Relaxed surfaces of Bi9Te9Pb8 (C2/m)

Miller indices refer to the conventional cell with roughly a = 84.2 Å, b = 4.6 Å, c = 4.7 Å, beta = 93.9°. A slab's termination, or an adsorbate's site, needn't be the most stable one. Unless it was free, the lattice is the bulk crystal's, which may come from another functional.

A (100) slab with Bi8Pb8Te8 beyond the crystal's formula (Bi17Pb16Te17), relaxed in r2SCAN+rVV10:
50
Lattice="4.5747 0 0 0 4.6345 0 0 0 92.4438" pbc="T T F"
Te 0 4.573 7.215
Pb 2.287 2.166 7.421
Pb 0 4.523 10.309
Te 2.287 2.245 10.472
Te 0 4.537 13.696
Pb 2.287 2.127 13.855
Pb 0 4.39 16.823
Te 2.287 2.214 17.004
Bi 0 4.381 20.203
Bi 2.287 1.778 20.547
Bi 0 4.035 23.239
Bi 2.287 2.016 23.626
Bi 0 0.698 26.649
Bi 2.287 3.309 26.997
Bi 0 0.896 29.718
Bi 2.287 2.928 30.047
Te 0 0.384 33.282
Pb 2.287 2.865 33.353
Pb 0 0.417 36.436
Te 2.287 2.67 36.56
Te 0 0.339 39.767
Pb 2.287 2.705 39.754
Pb 0 0.348 42.96
Te 2.287 2.649 43.053
Te 0 0.351 46.222
Bi 2.287 2.668 46.222
Te 2.287 2.688 49.39
Pb 0 0.354 49.484
Te 0 0.362 52.677
Pb 2.287 2.632 52.69
Te 2.287 2.666 55.884
Pb 0 0.285 56.008
Pb 2.287 2.471 59.09
Te 0 0.317 59.162
Bi 2.287 2.409 62.397
Bi 0 4.44 62.726
Bi 2.287 2.027 65.447
Bi 0 0.004 65.794
Bi 2.287 3.32 68.818
Bi 0 1.301 69.205
Bi 2.287 3.558 71.897
Bi 0 0.955 72.241
Te 2.287 3.122 75.44
Pb 0 0.947 75.621
Pb 2.287 3.209 78.588
Te 0 0.799 78.748
Te 2.287 3.091 81.971
Pb 0 0.813 82.135
Pb 2.287 3.17 85.023
Te 0 0.763 85.229

A (100) slab with Bi8Pb6Te6 beyond the crystal's formula (Bi17Pb14Te15), relaxed in r2SCAN+rVV10:
46
Lattice="4.5747 0 0 0 4.6345 0 0 0 85.8807" pbc="T T F"
Te 0 0.248 7.278
Pb 2.287 2.399 7.385
Pb 0 0.184 10.419
Te 2.287 2.566 10.446
Pb 2.287 2.309 13.661
Te 0 0.205 13.752
Bi 2.287 2.433 16.95
Bi 0 4.469 17.215
Bi 2.287 2.065 19.987
Bi 0 0.047 20.318
Bi 2.287 3.33 23.363
Bi 0 1.303 23.699
Bi 2.287 3.525 26.433
Bi 0 0.923 26.753
Te 2.287 3.074 29.995
Pb 0 0.923 30.059
Pb 2.287 3.111 33.151
Te 0 0.728 33.273
Pb 0 0.762 36.465
Te 2.287 3.03 36.483
Pb 2.287 3.034 39.676
Te 0 0.701 39.771
Bi 0 0.702 42.94
Te 2.287 3.019 42.94
Te 0 0.702 46.11
Pb 2.287 3.004 46.205
Pb 0 0.641 49.416
Te 2.287 3.007 49.397
Te 0 0.675 52.608
Pb 2.287 2.926 52.73
Pb 0 0.48 55.822
Te 2.287 2.964 55.885
Bi 0 0.48 59.127
Bi 2.287 2.513 59.448
Bi 0 0.1 62.182
Bi 2.287 2.707 62.518
Bi 0 1.356 65.563
Bi 2.287 3.973 65.894
Bi 0 1.569 68.666
Bi 2.287 3.605 68.931
Te 0 1.198 72.128
Pb 2.287 3.729 72.22
Te 2.287 3.472 75.435
Pb 0 1.219 75.461
Pb 2.287 3.638 78.495
Te 0 1.156 78.603

A (100) slab with Bi2Pb2Te6 beyond the crystal's formula (Bi20Pb18Te24), relaxed in r2SCAN+rVV10:
62
Lattice="4.5747 0 0 0 9.2689 0 0 0 63.1395" pbc="T T F"
Pb 0 0.129 7.325
Te 2.287 2.443 7.276
Te 2.287 7.123 7.304
Bi 2.287 2.429 10.082
Bi 2.287 6.963 10.123
Te 0 0.164 10.392
Te 0 4.789 10.414
Te 2.287 2.485 13.617
Pb 0 4.781 13.649
Te 2.287 7.143 13.628
Pb 0 0.149 13.82
Pb 2.287 2.476 16.799
Pb 2.287 7.068 16.811
Te 0 0.177 16.939
Te 0 4.809 16.937
Te 2.287 2.493 20.122
Te 2.287 7.135 20.127
Pb 0 4.748 20.213
Pb 0 0.115 20.265
Pb 2.287 2.37 23.246
Pb 2.287 6.99 23.252
Te 0 0.187 23.443
Te 0 4.818 23.443
Bi 2.287 2.331 26.632
Bi 2.287 6.968 26.635
Bi 0 4.364 26.97
Bi 0 8.999 26.981
Bi 2.287 2.009 29.669
Bi 2.287 6.64 29.67
Bi 0 4.622 30.055
Bi 0 9.258 30.06
Bi 2.287 3.382 33.084
Bi 2.287 8.015 33.079
Bi 0 1.364 33.47
Bi 0 5.995 33.47
Bi 2.287 3.64 36.169
Bi 2.287 8.274 36.158
Bi 0 1.036 36.505
Bi 0 5.673 36.507
Te 2.287 3.186 39.696
Te 2.287 7.817 39.697
Pb 0 1.014 39.887
Pb 0 5.634 39.893
Pb 2.287 3.256 42.927
Pb 2.287 7.889 42.875
Te 0 0.869 43.012
Te 0 5.511 43.018
Te 2.287 3.195 46.203
Te 2.287 7.827 46.201
Pb 0 0.936 46.329
Pb 0 5.528 46.341
Pb 2.287 7.855 49.319
Te 0 0.861 49.511
Pb 2.287 3.223 49.49
Te 0 5.519 49.522
Te 2.287 3.215 52.725
Te 2.287 7.84 52.747
Bi 0 1.041 53.017
Bi 0 5.575 53.057
Te 0 0.881 55.835
Pb 2.287 7.875 55.815
Te 0 5.561 55.863

A (100) slab with Bi8Pb4Te4 beyond the crystal's formula (Bi17Pb12Te13), relaxed in r2SCAN+rVV10:
42
Lattice="4.5747 0 0 0 4.6345 0 0 0 79.4725" pbc="T T F"
Te 0 0.101 7.188
Pb 2.287 2.312 7.444
Pb 0 0.016 10.242
Te 2.287 2.416 10.483
Bi 0 4.336 13.679
Bi 2.287 1.729 14.073
Bi 0 4.01 16.714
Bi 2.287 1.993 17.139
Bi 0 0.698 20.147
Bi 2.287 3.312 20.504
Bi 0 0.897 23.215
Bi 2.287 2.926 23.551
Te 0 0.41 26.788
Pb 2.287 2.891 26.862
Pb 0 0.444 29.944
Te 2.287 2.696 30.068
Te 0 0.364 33.278
Pb 2.287 2.73 33.264
Pb 0 0.365 36.473
Te 2.287 2.665 36.566
Te 0 0.351 39.736
Bi 2.287 2.668 39.736
Te 2.287 2.671 42.907
Pb 0 0.337 43
Te 0 0.338 46.195
Pb 2.287 2.606 46.209
Te 2.287 2.64 49.404
Pb 0 0.257 49.529
Pb 2.287 2.445 52.611
Te 0 0.292 52.684
Bi 2.287 2.41 55.921
Bi 0 4.439 56.257
Bi 2.287 2.024 58.968
Bi 0 0.003 59.325
Bi 2.287 3.343 62.333
Bi 0 1.326 62.758
Bi 2.287 3.607 65.4
Bi 0 1 65.794
Te 2.287 2.92 68.989
Pb 0 0.685 69.23
Pb 2.287 3.024 72.028
Te 0 0.6 72.284

A (100) slab with BiPb6Te7 beyond the crystal's formula (Bi10Pb14Te16), relaxed in r2SCAN+rVV10:
40
Lattice="4.5747 0 0 0 4.6345 0 0 0 76.183" pbc="T T F"
Te 2.287 2.704 7.318
Pb 0 0.404 7.49
Pb 2.287 2.705 10.415
Te 0 0.382 10.532
Te 2.287 2.704 13.817
Pb 0 0.391 13.858
Te 0 0.385 17
Bi 2.287 2.702 16.983
Te 2.287 2.703 20.159
Pb 0 0.367 20.287
Te 0 0.375 23.451
Pb 2.287 2.651 23.467
Te 2.287 2.675 26.659
Pb 0 0.295 26.796
Te 0 0.329 29.937
Pb 2.287 2.49 29.88
Bi 2.287 2.475 33.182
Bi 0 4.512 33.502
Bi 2.287 2.089 36.232
Bi 0 0.061 36.578
Bi 2.287 3.309 39.605
Bi 0 1.28 39.951
Bi 2.287 3.492 42.682
Bi 0 0.895 43.001
Te 2.287 3.04 46.246
Pb 0 0.88 46.303
Pb 2.287 3.075 49.387
Te 0 0.695 49.524
Pb 0 0.719 52.717
Te 2.287 2.995 52.732
Pb 2.287 3.003 55.896
Te 0 0.667 56.024
Bi 0 0.668 59.2
Te 2.287 2.984 59.183
Pb 2.287 2.978 62.325
Te 0 0.666 62.367
Te 2.287 2.987 65.651
Pb 0 0.665 65.768
Pb 2.287 2.966 68.693
Te 0 0.665 68.865

A (100) slab with BiPb8Te9 beyond the crystal's formula (Bi10Pb16Te18), relaxed in r2SCAN+rVV10:
44
Lattice="4.5747 0 0 0 4.6345 0 0 0 82.5149" pbc="T T F"
Te 2.287 2.992 7.236
Pb 0 0.726 7.42
Pb 2.287 3.008 10.349
Te 0 0.677 10.479
Te 2.287 3 13.704
Pb 0 0.705 13.784
Pb 2.287 3.003 16.921
Te 0 0.679 16.988
Bi 0 0.691 20.205
Te 2.287 3.009 20.164
Te 0 0.711 23.333
Pb 2.287 3.008 23.427
Te 2.287 3.013 26.615
Pb 0 0.643 26.656
Te 0 0.683 29.832
Pb 2.287 2.936 29.959
Pb 0 0.49 33.055
Te 2.287 2.971 33.107
Bi 0 0.5 36.35
Bi 2.287 2.535 36.674
Bi 0 0.106 39.4
Bi 2.287 2.715 39.752
Bi 0 1.356 42.763
Bi 2.287 3.965 43.115
Bi 0 1.537 45.841
Bi 2.287 3.571 46.165
Te 0 1.101 49.408
Pb 2.287 3.581 49.46
Pb 0 1.135 52.556
Te 2.287 3.388 52.683
Te 0 1.058 55.9
Pb 2.287 3.428 55.859
Pb 0 1.063 59.088
Te 2.287 3.361 59.181
Bi 2.287 3.38 62.31
Te 0 1.062 62.351
Te 2.287 3.392 65.527
Pb 0 1.068 65.593
Pb 2.287 3.367 68.73
Te 0 1.072 68.81
Te 2.287 3.394 72.036
Pb 0 1.064 72.166
Pb 2.287 3.345 75.095
Te 0 1.08 75.279
